Relaxed structures: Fm-3m GeTe(111) on P-3m1 Ge2Sb2Te5(0001)

2 cells of GeTe(111) on 2 of Ge2Sb2Te5(0001), with [10-1] along [11-20]; the film is strained by +0.9% and +0.9% in the plane and −0.7% along its normal. The learned potential PET-MAD placed the film on the substrate, for up to three pairs of terminations. DFT then relaxed up to 6 Å on each side of the interface, with the rest of the substrate held and the rest of the film rigid, and the same atoms of each slab alone.

The interface (22 Ge, 8 Sb and 34 Te atoms), relaxed in r2SCAN+rVV10:
64
Lattice="4.2433 0 0 0 7.3495 0 0 0 71.68" pbc="T T F"
Te 2.125 1.227 7.307
Te 0.003 4.902 7.307
Sb 0.006 0.004 9.013
Sb 2.127 3.679 9.013
Te 0.002 2.452 11.029
Te 2.124 6.127 11.029
Ge 2.122 1.225 12.689
Ge 0 4.9 12.689
Te 0 0 14.407
Te 2.122 3.675 14.407
Ge 0 2.45 16.126
Ge 2.122 6.125 16.126
Te 2.122 1.225 17.785
Te 0 4.9 17.785
Sb 0 0 19.815
Sb 2.122 3.675 19.815
Te 0 2.45 21.517
Te 2.122 6.125 21.517
Te 2.122 1.225 24.628
Te 0 4.9 24.628
Sb 0 0 26.33
Sb 2.122 3.675 26.33
Te 0 2.45 28.36
Te 2.122 6.125 28.36
Ge 2.122 1.225 30.019
Ge 0 4.9 30.019
Te 0 0 31.738
Te 2.122 3.675 31.738
Ge 0 2.45 33.456
Ge 2.122 6.125 33.456
Te 2.122 1.238 35.141
Te 0.001 4.906 35.142
Sb 2.123 3.712 37.122
Sb 0.001 0.019 37.186
Te 0.001 2.479 38.889
Te 2.122 6.137 38.896
Ge 2.127 1.369 40.926
Te 2.128 3.751 42.232
Te 0.005 0.078 42.285
Ge 0.005 2.611 43.773
Ge 2.13 6.329 44.203
Te 2.128 1.318 45.732
Te 0.006 5.011 45.697
Ge 0.007 0.144 47.395
Ge 2.128 3.819 47.395
Te 0.007 2.594 49.099
Te 2.128 6.269 49.099
Ge 2.128 1.369 50.802
Ge 0.007 5.044 50.802
Te 0.007 0.144 52.505
Te 2.128 3.819 52.505
Ge 0.007 2.594 54.209
Ge 2.128 6.269 54.209
Te 2.128 1.369 55.912
Te 0.007 5.044 55.912
Ge 0.007 0.144 57.616
Ge 2.128 3.819 57.616
Te 2.132 6.333 59.281
Te 0.009 2.602 59.367
Ge 2.12 1.296 60.824
Ge 0.011 5.01 61.363
Te 0.016 0.163 62.907
Te 2.134 3.908 62.885
Ge 2.132 6.278 64.271

The strained slab of Fm-3m GeTe(111) alone (14 Ge and 14 Te atoms), relaxed in r2SCAN+rVV10:
28
Lattice="4.2433 0 0 0 7.3495 0 0 0 38.4" pbc="T T F"
Ge 2.139 1.365 7.602
Te 0.018 0.099 8.925
Te 2.138 3.733 8.912
Ge 0.017 2.619 10.454
Ge 2.132 6.308 10.924
Te 2.136 1.319 12.41
Te 0.015 4.993 12.387
Ge 0.013 0.136 14.092
Ge 2.134 3.811 14.092
Te 0.013 2.586 15.796
Te 2.134 6.261 15.796
Ge 2.134 1.361 17.499
Ge 0.013 5.036 17.499
Te 0.013 0.136 19.202
Te 2.134 3.811 19.202
Ge 0.013 2.586 20.906
Ge 2.134 6.261 20.906
Te 2.134 1.361 22.609
Te 0.013 5.036 22.609
Ge 0.013 0.136 24.312
Ge 2.134 3.811 24.312
Te 2.138 6.325 25.977
Te 0.015 2.594 26.064
Ge 2.126 1.289 27.521
Ge 0.017 5.002 28.06
Te 0.022 0.155 29.604
Te 2.14 3.9 29.581
Ge 2.139 6.271 30.968
